Relaxed crystal structures

Nd3Te4 (I-43d), relaxed in r2SCAN+rVV10:
{"group": "I-43d", "cell": {"a": 9.501}, "sites": [["Nd", "12a", 0.375, 0, 0.25], ["Te", "16c", 0.0744, 0.0744, 0.0744]]}

Rh3Te4 (C2/m), relaxed in r2SCAN+rVV10:
{"group": "I2/m", "cell": {"a": 6.837, "b": 3.963, "c": 11.31, "beta": 92.73}, "sites": [["Rh", "2a", 0, 0, 0], ["Rh", "4i", 0.9829, 0, 0.2652], ["Te", "4i", 0.3451, 0, 0.366], ["Te", "4i", 0.3329, 0, 0.8799]]}

Ir3Te4 (C2/m), relaxed in r2SCAN+rVV10:
{"group": "I2/m", "cell": {"a": 6.937, "b": 4.05, "c": 11.049, "beta": 92.96}, "sites": [["Ir", "2a", 0, 0, 0], ["Ir", "4i", 0.9869, 0, 0.261], ["Te", "4i", 0.3429, 0, 0.367], ["Te", "4i", 0.3377, 0, 0.8761]]}

Ti3Te4 (C2/m), relaxed in r2SCAN+rVV10:
{"group": "I2/m", "cell": {"a": 6.983, "b": 3.856, "c": 12.804, "beta": 90.81}, "sites": [["Ti", "2a", 0, 0, 0], ["Ti", "4i", 0.9525, 0, 0.2505], ["Te", "4i", 0.3322, 0, 0.3636], ["Te", "4i", 0.3425, 0, 0.8909]]}

Rh3Te4 (Cmce), relaxed in r2SCAN+rVV10:
{"group": "Cmce", "cell": {"a": 7.844, "b": 13.854, "c": 5.689}, "sites": [["Rh", "4b", 0.5, 0, 0], ["Rh", "8c", 0.25, 0.25, 0], ["Te", "8f", 0, 0.1656, 0.2569], ["Te", "8e", 0.25, 0.4144, 0.25]]}

Rh3Te4 (C2/m), relaxed in r2SCAN+rVV10:
{"group": "C2/m", "cell": {"a": 11.58, "b": 12.3, "c": 6.951, "beta": 107.48}, "sites": [["Rh", "8j", 0.3698, 0.1481, 0.9581], ["Rh", "4i", 0.3542, 0, 0.5631], ["Rh", "4h", 0, 0.1603, 0.5], ["Rh", "2a", 0, 0, 0], ["Te", "4i", 0.4149, 0, 0.2298], ["Te", "4i", 0.1175, 0, 0.3915], ["Te", "8j", 0.1317, 0.157, 0.8906], ["Te", "8j", 0.3632, 0.2054, 0.6096]]}

Ir3Te4 (C2/m), relaxed in r2SCAN+rVV10:
{"group": "C2/m", "cell": {"a": 11.605, "b": 12.295, "c": 6.972, "beta": 107.64}, "sites": [["Ir", "8j", 0.3708, 0.1486, 0.9596], ["Ir", "4i", 0.3527, 0, 0.563], ["Ir", "4h", 0, 0.1604, 0.5], ["Ir", "2a", 0, 0, 0], ["Te", "4i", 0.4157, 0, 0.2317], ["Te", "4i", 0.1167, 0, 0.3908], ["Te", "8j", 0.132, 0.1571, 0.8894], ["Te", "8j", 0.3627, 0.2055, 0.6102]]}

Co3Te4 (C2/m), relaxed in r2SCAN+rVV10:
{"group": "C2/m", "cell": {"a": 11.312, "b": 11.939, "c": 6.696, "beta": 106.65}, "sites": [["Co", "8j", 0.3659, 0.1529, 0.9569], ["Co", "4i", 0.3553, 0, 0.5539], ["Co", "4h", 0, 0.1584, 0.5], ["Co", "2a", 0, 0, 0], ["Te", "4i", 0.4162, 0, 0.2193], ["Te", "4i", 0.119, 0, 0.3932], ["Te", "8j", 0.1302, 0.1527, 0.8864], ["Te", "8j", 0.3665, 0.2039, 0.6078]]}
